Relaxed structures from a DFT study of these cases:
- Cl in place of one Si atom 0.4 Å below the Sc-terminated ScSi(010) surface; axes c < a < b
- Cl in place of one Si atom 2.1 Å below the Sc-terminated ScSi(010) surface; axes c < a < b
- Cl in place of one Si atom 5.4 Å below the Sc-terminated ScSi(010) surface; axes c < a < b

They can include metastable forms, forms that only their symmetry keeps from distorting, and reference structures, such as a clean host or a free molecule. Many lattices were held, and may come from another functional. Learned potentials proposed many of the starting structures, and made any amorphous part.

A slab (1 Cl, 24 Sc and 23 Si atoms), relaxed in rev-vdW-DF2 with the first 16 atoms held:
48
Lattice="7.9506 0 0 -3.9753 7.3165 0 0 0 26.1" pbc="T T F"
Sc 1.988 2.744 5.5
Sc 5.963 2.744 5.5
Sc -1.988 6.402 5.5
Sc 1.988 6.402 5.5
Si 0 0.915 6.062
Si 3.975 0.915 6.062
Si 0 4.573 6.062
Si 3.975 4.573 6.062
Si 0 2.744 7.682
Si 3.975 2.744 7.682
Si 0 6.402 7.682
Si 3.975 6.402 7.682
Sc 1.988 0.915 8.244
Sc 5.963 0.915 8.244
Sc -1.988 4.573 8.244
Sc 1.988 4.573 8.244
Sc -0.001 2.743 10.432
Sc 3.974 2.744 10.432
Sc -0.001 6.402 10.429
Sc 3.974 6.402 10.429
Si 1.987 0.915 10.997
Si 5.961 0.915 10.997
Si -1.989 4.572 10.997
Si 1.986 4.572 10.997
Si 1.986 2.744 12.61
Si 5.961 2.744 12.61
Si -1.992 6.401 12.605
Si 1.988 6.401 12.605
Sc -0.002 0.917 13.192
Sc 3.974 0.905 13.178
Sc -0.002 4.581 13.178
Sc 3.973 4.57 13.192
Sc 1.986 2.745 15.366
Sc 5.961 2.745 15.366
Sc -1.994 6.403 15.357
Sc 1.99 6.403 15.357
Si 3.974 0.908 15.939
Si -0.002 4.582 15.939
Si -0.002 0.879 15.973
Si 3.973 4.61 15.972
Si 3.973 2.698 17.588
Si -0.002 2.793 17.589
Si -0.001 6.404 17.595
Sc 1.877 0.864 18.002
Sc 6.069 0.867 18.001
Sc -2.099 4.627 18.001
Sc 2.094 4.624 18
Cl 3.985 6.403 19.261

A slab (1 Cl, 24 Sc and 23 Si atoms), relaxed in rev-vdW-DF2 with the first 16 atoms held:
48
Lattice="7.9506 0 0 -3.9753 7.3165 0 0 0 26.1" pbc="T T F"
Sc 1.988 2.744 5.5
Sc 5.963 2.744 5.5
Sc -1.988 6.402 5.5
Sc 1.988 6.402 5.5
Si 0 0.915 6.062
Si 3.975 0.915 6.062
Si 0 4.573 6.062
Si 3.975 4.573 6.062
Si 0 2.744 7.682
Si 3.975 2.744 7.682
Si 0 6.402 7.682
Si 3.975 6.402 7.682
Sc 1.988 0.915 8.244
Sc 5.963 0.915 8.244
Sc -1.988 4.573 8.244
Sc 1.988 4.573 8.244
Sc -0.002 2.732 10.439
Sc 3.973 2.73 10.415
Sc -0.002 6.413 10.439
Sc 3.973 6.415 10.415
Si 1.986 0.914 11.015
Si 5.961 0.914 11.015
Si -1.973 4.573 10.976
Si 1.969 4.572 10.976
Si 1.984 2.742 12.627
Si 5.962 2.742 12.627
Si -1.989 6.403 12.627
Si 1.984 6.403 12.627
Sc 3.973 4.573 12.966
Sc -0.003 0.928 13.223
Sc 3.973 0.9 13.223
Sc -0.003 4.572 13.191
Cl 3.972 4.571 15.345
Sc 2.027 2.743 15.418
Sc 5.915 2.743 15.418
Sc -2.036 6.404 15.418
Sc 2.028 6.403 15.418
Si -0.005 0.91 16.001
Si 3.971 0.92 16.003
Si -0.005 4.573 15.971
Si -0.005 2.751 17.641
Si -0.005 6.395 17.639
Si 3.97 2.7 17.832
Si 3.969 6.447 17.826
Sc 1.982 0.915 18.095
Sc 5.958 0.916 18.095
Sc -1.985 4.574 18.093
Sc 1.974 4.574 18.095

A slab (1 Cl, 24 Sc and 23 Si atoms), relaxed in rev-vdW-DF2 with the first 16 atoms held:
48
Lattice="7.9506 0 0 -3.9753 7.3165 0 0 0 26.1" pbc="T T F"
Sc 1.988 2.744 5.5
Sc 5.963 2.744 5.5
Sc -1.988 6.402 5.5
Sc 1.988 6.402 5.5
Si 0 0.915 6.062
Si 3.975 0.915 6.062
Si 0 4.573 6.062
Si 3.975 4.573 6.062
Si 0 2.744 7.682
Si 3.975 2.744 7.682
Si 0 6.402 7.682
Si 3.975 6.402 7.682
Sc 1.988 0.915 8.244
Sc 5.963 0.915 8.244
Sc -1.988 4.573 8.244
Sc 1.988 4.573 8.244
Sc -0.003 2.743 10.422
Sc 3.975 2.743 10.422
Sc -0.002 6.401 10.451
Sc 3.974 6.401 10.451
Si 1.986 0.9 10.978
Si 5.961 0.929 11.028
Si -1.989 4.556 11.028
Si 1.986 4.585 10.979
Si -1.99 6.386 12.636
Si 1.986 6.416 12.637
Si 5.961 2.742 12.66
Sc 0.053 0.928 13.238
Sc 3.918 0.928 13.238
Sc 0.053 4.558 13.238
Sc 3.918 4.557 13.237
Cl 1.985 2.743 13.387
Sc -1.991 6.384 15.444
Sc 1.984 6.418 15.444
Sc 5.96 2.742 15.464
Sc 1.984 2.742 15.748
Si -0.002 0.912 16.028
Si 3.97 0.911 16.027
Si -0.002 4.573 16.027
Si 3.97 4.573 16.026
Si -0.003 6.401 17.694
Si 3.972 6.4 17.694
Si -0.02 2.742 17.775
Si 3.989 2.742 17.774
Sc 5.959 0.903 18.1
Sc -1.991 4.581 18.1
Sc 1.984 0.889 18.156
Sc 1.984 4.595 18.155
